Relaxed surfaces of Gd2Hf2O7 (Fd-3m)

Miller indices refer to the conventional cell with roughly a = 10.5 Å. A slab's termination, or an adsorbate's site, needn't be the most stable one. Unless it was free, the lattice is the bulk crystal's, which may come from another functional.

A (331) slab (20 Gd, 20 Hf and 70 O atoms), relaxed in r2SCAN with the first 43 atoms held:
110
Lattice="7.4501 0 0 3.725 16.2371 0 0 0 27.8818" pbc="T T F"
O 4.015 6.903 11.92
O 7.16 6.903 11.92
O 9.313 12.79 12.148
O 5.588 12.391 12.242
Hf 1.863 2.991 12.544
Gd 5.588 2.991 12.544
O 3.435 4.339 12.524
O 7.74 4.339 12.524
Gd 3.725 11.11 12.544
Gd 7.45 11.11 12.544
O 3.435 1.643 12.564
O 7.74 1.643 12.564
O 9.313 9.828 12.846
O 5.588 9.429 12.94
O 7.74 15.316 13.168
O 10.885 15.316 13.168
O 1.863 6.865 13.545
Hf 3.725 5.982 13.753
Hf 7.45 5.982 13.753
Gd 5.588 14.101 13.753
Hf 9.313 14.101 13.753
O 5.588 5.099 13.961
O 3.435 12.885 14.337
O 7.74 12.885 14.337
O 1.863 2.535 14.565
O 5.588 2.136 14.659
O 4.015 10.321 14.941
O 7.16 10.321 14.941
Gd 3.725 0.855 14.961
Gd 7.45 0.855 14.961
O 4.015 7.625 14.981
O 7.16 7.625 14.981
Hf 5.588 8.973 14.961
Gd 9.313 8.973 14.961
O 5.588 15.81 15.263
O 9.313 15.411 15.358
O 3.435 5.061 15.586
O 7.74 5.061 15.586
O 5.588 12.847 15.962
Hf 1.863 3.846 16.17
Gd 5.588 3.846 16.17
Hf 3.725 11.964 16.17
Hf 7.45 11.964 16.17
O 3.904 6.1 7.647
O 7.334 6.198 7.687
Gd 2.036 7.214 7.679
O 6.955 8.845 7.731
Hf 5.625 7.256 7.823
O 3.901 8.719 7.782
O 3.644 3.293 8.443
O 7.56 3.319 8.407
O 9.288 10.843 8.528
O 5.55 11.28 8.585
Hf 7.348 10.371 8.95
Hf 1.872 2.356 8.973
Hf 3.779 10.359 8.954
Gd 5.637 2.116 9.086
O 0.428 1.01 9.586
O 3.237 0.973 9.594
O 1.914 6.555 9.718
O 5.588 6.785 9.701
Gd 7.462 5.088 9.812
Gd 3.752 5.04 9.871
Hf 9.3 13.104 10.235
Gd 5.569 13.307 10.238
O 7.868 14.521 10.159
O 10.749 14.516 10.161
O 3.608 11.928 10.319
O 7.522 11.943 10.314
O 5.62 3.848 10.415
O 1.866 3.62 10.463
O 3.933 9.28 10.626
O 7.252 9.271 10.612
O 5.584 0.906 11.05
Hf 3.727 16.209 11.266
Hf 7.441 16.208 11.264
Hf 5.588 8.093 11.376
Gd 1.865 7.932 11.549
O 5.581 15.267 11.494
O 9.312 11.103 16.35
O 3.57 2.587 16.8
O 7.605 2.588 16.801
O 1.861 8.04 16.911
O 5.589 8.51 16.945
Gd 3.748 6.827 17.363
Gd 7.418 6.835 17.36
O 3.406 13.588 17.376
O 7.769 13.588 17.376
Gd 5.588 14.681 17.398
O 5.587 5.507 17.536
O 3.863 0.003 17.636
O 7.312 0.003 17.636
O 1.867 5.11 17.733
Hf 9.313 14.849 17.714
O 4.132 10.978 17.91
O 7.04 10.979 17.909
Hf 3.708 1.692 18.523
Hf 7.467 1.692 18.523
Gd 9.313 9.639 18.573
Hf 5.586 9.588 18.775
O 3.846 8.462 19.007
O 7.327 8.464 19.008
O 5.587 2.093 19.069
O 1.862 1.733 19.255
O 5.587 13.878 19.35
O 9.314 14.286 19.53
Gd 3.79 12.478 19.584
Gd 7.382 12.477 19.584
O 9.312 11.384 19.895
O 5.587 11.115 20.174
